Relaxed structures: F-43m BN(110) on Fm-3m BaF2(110)

3 cells of BN(110) on 1 of BaF2(110), with [1-1-2] along [1-10]; the film is strained by −1.6% and −1.6% in the plane and +0.4% along its normal. The learned potential PET-MAD placed the film on the substrate, for up to three pairs of terminations. DFT then relaxed up to 6 Å on each side of the interface, with the rest of the substrate held and the rest of the film rigid, and the same atoms of each slab alone.

The interface (33 B, 9 Ba, 18 F and 33 N atoms), relaxed in r2SCAN+rVV10:
93
Lattice="4.3524 0 0 0 6.1552 0 0 0 46.08" pbc="T T F"
F 2.176 1.424 6.7
F 2.177 4.73 6.689
Ba 4.351 0 6.777
F 0 1.529 8.835
Ba 2.174 3.079 8.755
F 4.351 4.629 8.833
Ba 4.351 0.001 11.029
F 2.175 1.545 10.997
F 2.177 4.61 10.996
F 0 1.539 13.195
Ba 2.176 3.078 13.195
F 0 4.616 13.195
Ba 0 0 15.371
F 2.176 1.539 15.371
F 2.176 4.616 15.371
F 0 1.539 17.547
Ba 2.176 3.078 17.547
F 0 4.616 17.547
F 2.164 1.564 19.718
F 2.167 4.628 19.744
Ba 4.343 0.021 19.752
F 4.324 1.686 21.767
Ba 2.155 3.074 21.884
F 4.339 4.649 22.044
F 2.126 0.981 23.308
Ba 4.301 0.072 24.09
F 2.148 4.693 25.075
N 1.645 0.443 26.422
N 3.128 2.457 26.403
N 0.201 4.527 26.421
B 1.594 5.081 26.412
B 0.031 3.122 26.647
B 2.907 1.072 26.689
N 3.812 0.429 27.689
B 0.899 0.954 27.668
N 0.912 2.492 27.689
B 2.345 3.025 27.667
N 2.368 4.538 27.675
B 3.807 5.048 27.662
N 1.626 0.441 28.986
B 3.073 0.955 29.009
N 3.079 2.494 28.987
B 0.176 3.012 29.005
N 0.18 4.545 28.988
B 1.633 5.053 28.972
N 3.807 0.44 30.264
B 0.907 0.951 30.264
N 0.905 2.491 30.264
B 2.358 3.003 30.264
N 2.356 4.543 30.264
B 3.809 5.055 30.264
N 1.631 0.44 31.546
B 3.083 0.951 31.546
N 3.081 2.491 31.546
B 0.182 3.003 31.546
N 0.18 4.543 31.546
B 1.633 5.055 31.546
N 3.807 0.44 32.829
B 0.907 0.951 32.828
N 0.905 2.491 32.829
B 2.358 3.003 32.828
N 2.356 4.543 32.829
B 3.809 5.055 32.828
N 1.631 0.44 34.111
B 3.083 0.951 34.111
N 3.081 2.491 34.111
B 0.182 3.003 34.111
N 0.18 4.543 34.111
B 1.633 5.055 34.111
N 3.807 0.44 35.393
B 0.907 0.951 35.393
N 0.905 2.491 35.393
B 2.358 3.003 35.393
N 2.356 4.543 35.393
B 3.809 5.055 35.393
B 3.081 0.953 36.65
B 0.179 3.005 36.65
B 1.63 5.057 36.65
N 1.629 0.441 36.669
N 3.08 2.492 36.669
N 0.178 4.544 36.669
N 3.82 0.431 37.973
B 0.904 0.954 37.991
N 0.919 2.482 37.973
B 2.355 3.006 37.991
N 2.37 4.534 37.973
B 3.806 5.058 37.991
B 2.929 1.061 39.015
B 0.028 3.113 39.015
B 1.478 5.164 39.015
N 1.666 0.416 39.244
N 3.117 2.468 39.244
N 0.215 4.52 39.244

The strained slab of F-43m BN(110) alone (33 B and 33 N atoms), relaxed in r2SCAN+rVV10:
66
Lattice="4.3524 0 0 0 6.1552 0 0 0 25.92" pbc="T T F"
N 1.613 0.485 6.541
N 3.063 2.537 6.542
N 0.162 4.588 6.541
B 2.882 1.126 6.762
B 4.332 3.178 6.763
B 1.431 5.23 6.762
N 3.764 0.502 7.812
B 0.847 1.026 7.785
N 0.863 2.554 7.812
B 2.297 3.078 7.785
N 2.313 4.606 7.812
B 3.748 5.13 7.784
N 1.576 0.511 9.118
B 3.026 1.024 9.131
N 3.026 2.562 9.118
B 0.124 3.076 9.131
N 0.125 4.614 9.118
B 1.575 5.128 9.131
N 3.755 0.509 10.396
B 0.855 1.02 10.396
N 0.853 2.561 10.396
B 2.306 3.072 10.396
N 2.304 4.612 10.396
B 3.757 5.124 10.396
N 1.579 0.509 11.678
B 3.031 1.02 11.678
N 3.029 2.561 11.678
B 0.13 3.072 11.678
N 0.128 4.612 11.678
B 1.581 5.124 11.678
N 3.755 0.509 12.96
B 0.855 1.02 12.96
N 0.853 2.561 12.96
B 2.306 3.072 12.96
N 2.304 4.612 12.96
B 3.757 5.124 12.96
N 1.579 0.509 14.242
B 3.031 1.02 14.242
N 3.029 2.561 14.242
B 0.13 3.072 14.242
N 0.128 4.612 14.242
B 1.581 5.124 14.242
N 3.755 0.509 15.525
B 0.855 1.02 15.524
N 0.853 2.561 15.525
B 2.306 3.072 15.524
N 2.304 4.612 15.525
B 3.757 5.124 15.524
N 1.577 0.51 16.8
B 3.029 1.023 16.782
N 3.028 2.562 16.8
B 0.127 3.074 16.782
N 0.126 4.614 16.8
B 1.578 5.126 16.782
N 3.768 0.5 18.104
B 0.852 1.024 18.123
N 0.867 2.552 18.104
B 2.303 3.075 18.123
N 2.317 4.604 18.104
B 3.753 5.127 18.123
B 2.877 1.13 19.146
B 4.328 3.182 19.146
B 1.426 5.234 19.146
N 1.614 0.486 19.375
N 3.064 2.537 19.375
N 0.163 4.589 19.375
